Relaxed structures: Pm-3m ScAl3(100) on I4/mmm Ba2ZrO4(001)

1 cell of ScAl3(100) on 1 of Ba2ZrO4(001), with [001] along [010]; the film is strained by +2.5% and +2.5% in the plane and −1.5% along its normal. The learned potential PET-MAD placed the film on the substrate, for up to three pairs of terminations. DFT then relaxed up to 6 Å on each side of the interface, with the rest of the substrate held and the rest of the film rigid, and the same atoms of each slab alone.

The interface (9 Al, 6 Ba, 12 O, 3 Sc and 3 Zr atoms), relaxed in r2SCAN+rVV10:
33
Lattice="4.1816 0 0 0 4.1816 0 0 0 44.8" pbc="T T F"
O 4.17 0.004 7.221
Ba 2.094 2.093 7.34
Zr 4.179 0.002 9.286
O 4.175 2.093 9.291
O 2.086 4.179 9.289
Ba 2.088 2.091 11.294
O 4.176 0.008 11.436
O 2.091 2.091 13.899
Ba 0 0 14.035
O 2.091 0 16.017
O 0 2.091 16.017
Zr 2.091 2.091 16.017
Ba 0 0 18
O 2.091 2.091 18.136
O 0.003 4.173 20.636
Ba 2.093 2.086 20.748
O 0.003 2.082 22.717
Zr 0.003 4.174 22.74
O 2.094 4.173 22.717
Ba 2.094 2.082 24.615
O 0.004 4.171 24.917
Sc 0.004 4.169 27.1
Al 2.096 2.077 27.742
Al 0.005 2.076 29.448
Al 2.096 4.168 29.448
Al 2.096 2.076 31.477
Sc 0.006 4.167 31.5
Al 0.004 2.075 33.525
Al 2.099 4.168 33.524
Sc 0.004 4.166 35.52
Al 2.097 2.077 35.585
Al 0.009 2.072 37.572
Al 2.096 4.17 37.572

The strained slab of Pm-3m ScAl3(100) alone (9 Al and 3 Sc atoms), relaxed in r2SCAN+rVV10:
12
Lattice="4.1816 0 0 0 4.1816 0 0 0 24" pbc="T T F"
Sc 0.005 4.16 6.938
Al 2.096 2.069 7.037
Al 0.005 2.069 8.948
Al 2.096 4.16 8.948
Al 2.096 2.069 10.977
Sc 0.005 4.159 10.972
Al 0.003 2.068 12.995
Al 2.098 4.161 12.994
Sc 0.004 4.158 14.989
Al 2.096 2.07 15.055
Al 0.008 2.065 17.042
Al 2.095 4.163 17.042

The interface (9 Al, 6 Ba, 12 O, 3 Sc and 3 Zr atoms), relaxed in r2SCAN+rVV10:
33
Lattice="4.1816 0 0 0 4.1816 0 0 0 44.8" pbc="T T F"
O 4.17 0.004 7.292
Ba 2.094 2.093 7.41
Zr 4.179 0.002 9.356
O 4.175 2.093 9.362
O 2.086 4.179 9.36
Ba 2.088 2.091 11.365
O 4.176 0.008 11.507
O 2.091 2.091 13.97
Ba 0 0 14.106
O 2.091 0 16.088
O 0 2.091 16.088
Zr 2.091 2.091 16.088
Ba 0 0 18.071
O 2.091 2.091 18.207
O 0.014 4.152 20.703
Ba 2.101 2.058 20.813
O 0.014 2.05 22.788
Zr 0.014 4.139 22.794
O 2.105 4.127 22.776
Ba 2.104 2.025 24.698
O 0.019 4.167 24.971
Al 0.024 4.137 26.904
Al 2.121 2.411 27.693
Al 2.123 0.185 29.529
Sc 0.031 2.247 29.484
Al 0.033 0.143 31.529
Al 2.124 2.231 31.567
Al 2.125 0.139 33.581
Sc 0.033 2.228 33.573
Al 0.034 0.139 35.625
Al 2.125 2.232 35.624
Al 2.125 0.139 37.602
Sc 0.033 2.229 37.602

The strained slab of Pm-3m ScAl3(100) alone (9 Al and 3 Sc atoms), relaxed in r2SCAN+rVV10:
12
Lattice="4.1816 0 0 0 4.1816 0 0 0 24" pbc="T T F"
Al 0.057 0.079 6.925
Al 2.147 2.172 6.925
Al 2.147 0.08 8.916
Sc 0.056 2.171 8.978
Al 0.057 0.079 11.008
Al 2.147 2.17 11.007
Al 2.148 0.081 13.022
Sc 0.056 2.17 13.014
Al 0.057 0.08 15.066
Al 2.148 2.174 15.065
Al 2.148 0.081 17.043
Sc 0.056 2.171 17.043
